Relaxed structures from a DFT study of Rh on Sn's site in SnO2 (P42/mnm)

They can include metastable forms, forms that only their symmetry keeps from distorting, and reference structures, such as a clean host or a free molecule. Many lattices were held, and may come from another functional. Learned potentials proposed many of the starting structures, and made any amorphous part.

A supercell with the defect (80 O, 1 Rh and 39 Sn atoms, charge -1), relaxed in r2SCAN:
120
Lattice="9.5191 -4.7596 -6.4013 -4.7596 -9.5191 6.4013 -9.5191 4.7596 -6.4013" pbc="T T T"
O 0.913 -0.916 -11.211
O 1.446 -3.307 -9.601
O -1.461 -1.454 -9.588
Sn 0 0 -9.632
O -3.302 1.457 -9.598
O -3.829 -5.676 -8.005
O -0.935 -3.837 -7.999
O 3.823 -3.833 -8
Sn -2.391 -2.376 -8.004
Sn 2.368 -2.379 -8.003
O -3.85 -0.918 -7.996
O 0.92 -0.924 -8.004
O -5.7 0.941 -8.006
O -3.314 -8.078 -6.402
O -1.459 -6.23 -6.401
O 3.304 -6.213 -6.401
Sn -4.759 -4.766 -6.401
Sn -0.015 -4.767 -6.401
Sn 4.762 -4.754 -6.401
O -3.311 -3.302 -6.401
O 1.443 -3.308 -6.401
O 6.197 -3.29 -6.401
O -1.463 -1.454 -6.402
O -6.223 -1.446 -6.401
Sn -4.778 0.023 -6.401
Sn 0 0 -6.401
O -8.054 1.436 -6.401
O -3.302 1.46 -6.401
O -5.673 -8.602 -4.809
O -0.914 -8.603 -4.795
O 3.836 -8.594 -4.803
Sn -7.108 -7.167 -4.807
Sn -2.405 -7.173 -4.812
Sn 2.38 -7.139 -4.801
Sn 7.165 -7.105 -4.812
O -3.83 -5.676 -4.798
O 0.924 -5.685 -4.803
O 5.674 -5.676 -4.795
O -5.677 -3.826 -4.799
O -0.935 -3.837 -4.804
O 3.823 -3.833 -4.803
Sn -7.139 -2.38 -4.801
Sn -2.391 -2.376 -4.799
Sn 2.368 -2.379 -4.8
O -8.602 -0.934 -4.799
O -3.85 -0.917 -4.807
O 0.92 -0.924 -4.798
O -5.7 0.941 -4.797
Sn -7.171 2.408 -4.807
O -1.457 -10.976 -3.197
Sn 0.009 -9.532 -3.198
Sn 4.77 -9.515 -3.203
O -3.298 -8.065 -3.186
O 1.46 -8.069 -3.201
O 6.216 -8.053 -3.214
O -6.205 -6.212 -3.2
O -1.456 -6.226 -3.214
O 3.3 -6.21 -3.201
Sn -9.51 -4.773 -3.204
Sn -4.75 -4.755 -3.198
Sn -0.01 -4.764 -3.203
Sn 4.751 -4.746 -3.198
O -8.059 -3.309 -3.2
O -3.303 -3.293 -3.187
O 1.445 -3.307 -3.201
O -10.975 -1.466 -3.187
O -6.219 -1.451 -3.2
O -1.462 -1.454 -3.215
Sn -9.529 -0.005 -3.198
Sn -4.768 0.013 -3.204
Sn 0 0 -3.171
O -3.303 1.457 -3.204
Sn 2.411 -11.927 -1.594
O 0.941 -10.46 -1.604
O -5.679 -8.595 -1.603
O -0.91 -8.602 -1.595
O 3.843 -8.586 -1.602
Sn -7.127 -7.14 -1.601
Sn -2.368 -7.143 -1.602
Sn 2.38 -7.139 -1.6
O -8.583 -5.686 -1.599
O -3.824 -5.682 -1.598
O 0.917 -5.693 -1.602
O -10.433 -3.843 -1.606
O -5.683 -3.834 -1.598
O -0.93 -3.843 -1.604
Sn -11.924 -2.413 -1.589
Sn -7.139 -2.38 -1.6
Sn 2.348 -2.352 -1.594
Sn -2.355 -2.346 -1.59
O -8.596 -0.925 -1.598
O -3.845 -0.916 -1.606
O 0.913 -0.917 -1.592
O -1.457 -10.979 0
O 3.295 -10.955 0
Sn 0.018 -9.542 0
O -3.297 -8.065 0
O 1.463 -8.073 0
O -10.957 -6.229 0
O -6.202 -6.212 0
O -1.449 -6.217 0
Sn -9.521 -4.765 0
Sn -4.744 -4.752 0
Sn -0.001 -4.753 0
O -8.064 -3.306 0
O -3.301 -3.289 0
O -1.445 -1.441 0
Rh 0 0 0
O 0.941 -10.46 1.605
O -5.679 -8.596 1.603
O -0.91 -8.602 1.595
Sn -7.127 -7.14 1.601
Sn -2.368 -7.143 1.602
O -8.583 -5.686 1.599
O -3.824 -5.682 1.598
O -0.93 -3.843 1.603
O -1.457 -10.976 3.197
O -3.298 -8.065 3.187
O -6.205 -6.212 3.2
O -5.673 -8.603 4.809
